Relaxed structures: P6/mmm AlB2(10-11) on Pa-3 CuS2(110)

4 cells of AlB2(10-11) on 1 of CuS2(110), with [1-210] along [001]; the film is strained by −2.2% and −3.6% in the plane and +2.4% along its normal. The learned potential PET-MAD placed the film on the substrate, for up to three pairs of terminations. DFT then relaxed up to 6 Å on each side of the interface, with the rest of the substrate held and the rest of the film rigid, and the same atoms of each slab alone.

The interface (24 Al, 48 B, 12 Cu and 24 S atoms), relaxed in r2SCAN+rVV10:
108
Lattice="5.7607 0 0 0 8.1468 0 0 0 38.4" pbc="T T F"
S 4.932 6.204 7.094
S 5.098 1.282 8.004
S 0.67 2.803 7.982
Cu 2.952 6.082 8.254
Cu 2.917 2.111 8.423
S 0.55 6.169 8.59
S 3.531 4.116 9.214
Cu 0.089 4.11 9.958
Cu 5.725 8.136 9.976
S 2.236 0.772 10.078
S 3.47 7.308 10.099
S 2.307 4.094 10.857
S 5.174 2.044 11.195
Cu 2.874 2.05 12.045
S 5.205 5.263 12.023
S 0.581 6.937 12.03
Cu 2.891 6.1 12.073
S 0.582 2.037 12.847
S 3.462 0 13.238
S 3.518 3.261 13.987
Cu 0.027 4.079 14.029
S 2.318 4.901 14.02
Cu 0.011 0.011 14.082
S 2.364 0.009 14.943
S 5.221 6.195 15.252
Cu 2.994 2.088 15.998
S 0.704 2.748 15.968
Cu 2.906 5.971 16.063
S 5.194 1.164 16.192
S 0.655 6.235 16.919
S 3.394 3.984 17.242
Cu 5.542 4.23 17.369
S 3.544 7.105 18.235
Cu 5.702 7.966 18.437
S 2.171 0.497 18.614
S 0.955 3.587 19.189
B 5.329 0.607 20.51
B 2.399 0.709 20.482
B 0.982 4.858 20.565
Al 3.928 6.971 20.578
Al 5.174 2.902 20.688
Al 2.528 2.964 20.738
B 3.866 4.635 20.68
Al 0.955 7.088 20.799
B 3.876 1.142 21.143
B 0.979 1.2 21.219
B 2.44 5.315 21.207
B 5.288 5.284 21.233
B 0.98 2.28 22.544
B 3.862 2.206 22.584
B 2.432 6.35 22.611
B 5.295 6.351 22.607
Al 2.425 0.479 22.901
Al 5.291 0.472 22.87
Al 0.984 4.58 22.863
Al 3.868 4.583 22.928
B 2.426 2.783 23.263
B 5.299 2.766 23.276
B 0.983 6.887 23.274
B 3.863 6.882 23.299
B 2.424 3.868 24.603
B 5.303 3.856 24.613
B 0.98 7.946 24.621
B 3.864 7.936 24.64
Al 0.981 2.101 24.952
Al 3.863 2.091 24.957
Al 2.423 6.173 24.958
Al 5.304 6.173 24.96
B 2.423 0.344 25.296
B 5.303 0.344 25.296
B 0.983 4.417 25.296
B 3.863 4.417 25.296
B 2.423 1.387 26.668
B 5.303 1.387 26.668
B 0.983 5.461 26.668
B 3.863 5.461 26.668
Al 2.423 3.687 27.022
Al 5.303 3.687 27.022
Al 0.983 7.761 27.022
Al 3.863 7.761 27.022
B 0.984 1.918 27.37
B 3.864 1.918 27.37
B 2.424 5.992 27.37
B 5.304 5.992 27.37
B 0.985 2.99 28.723
B 3.865 2.99 28.723
B 2.425 7.063 28.723
B 5.305 7.063 28.723
Al 2.423 1.207 29.085
Al 5.303 1.207 29.085
Al 0.982 5.28 29.085
Al 3.863 5.28 29.085
B 2.426 3.526 29.402
B 5.306 3.526 29.402
B 0.985 7.6 29.402
B 3.866 7.6 29.402
B 0.981 0.516 30.784
B 3.861 0.516 30.784
B 2.421 4.59 30.784
B 5.301 4.59 30.784
B 2.421 1.108 31.349
B 5.301 1.108 31.349
Al 0.979 2.759 31.268
Al 3.859 2.759 31.268
B 0.98 5.181 31.349
B 3.861 5.181 31.349
Al 2.419 6.832 31.268
Al 5.299 6.832 31.268

The strained slab of P6/mmm AlB2(10-11) alone (24 Al and 48 B atoms), relaxed in r2SCAN+rVV10:
72
Lattice="5.7607 0 0 0 8.1468 0 0 0 24" pbc="T T F"
Al 2.434 2.98 6.637
Al 0.997 7.054 6.637
B 2.437 0.558 6.673
B 5.316 0.556 6.672
Al 5.316 2.975 6.657
B 0.995 4.631 6.672
B 3.876 4.63 6.673
Al 3.876 7.048 6.655
B 0.996 1.152 7.247
B 3.877 1.152 7.248
B 2.435 5.226 7.247
B 5.317 5.226 7.248
B 0.997 2.247 8.617
B 3.876 2.246 8.618
B 2.435 6.321 8.617
B 5.316 6.32 8.618
Al 2.436 0.468 8.924
Al 5.317 0.467 8.926
Al 0.996 4.542 8.924
Al 3.876 4.541 8.925
B 2.436 2.76 9.329
B 5.316 2.759 9.329
B 0.996 6.834 9.328
B 3.876 6.833 9.329
B 2.436 3.842 10.671
B 5.317 3.842 10.671
B 0.996 7.916 10.671
B 3.876 7.916 10.671
Al 0.996 2.075 10.995
Al 3.876 2.075 10.996
Al 2.435 6.148 10.995
Al 5.316 6.148 10.996
B 2.436 0.32 11.352
B 5.316 0.32 11.352
B 0.996 4.393 11.352
B 3.876 4.393 11.352
B 2.436 1.363 12.724
B 5.316 1.363 12.724
B 0.996 5.437 12.724
B 3.876 5.437 12.724
Al 2.436 3.663 13.077
Al 5.317 3.663 13.077
Al 0.996 7.737 13.077
Al 3.876 7.737 13.077
B 0.997 1.894 13.426
B 3.877 1.894 13.426
B 2.437 5.968 13.426
B 5.317 5.968 13.426
B 0.998 2.966 14.779
B 3.878 2.966 14.779
B 2.438 7.039 14.779
B 5.318 7.039 14.779
Al 2.436 1.183 15.14
Al 5.316 1.183 15.14
Al 0.996 5.256 15.14
Al 3.876 5.256 15.14
B 2.439 3.502 15.458
B 5.319 3.502 15.458
B 0.999 7.576 15.458
B 3.879 7.576 15.458
B 0.994 0.492 16.839
B 3.874 0.492 16.839
B 2.434 4.566 16.839
B 5.314 4.566 16.839
Al 0.992 2.735 17.324
Al 3.872 2.735 17.324
Al 2.432 6.809 17.324
Al 5.312 6.809 17.324
B 2.434 1.084 17.405
B 5.314 1.084 17.405
B 0.993 5.157 17.405
B 3.874 5.157 17.405
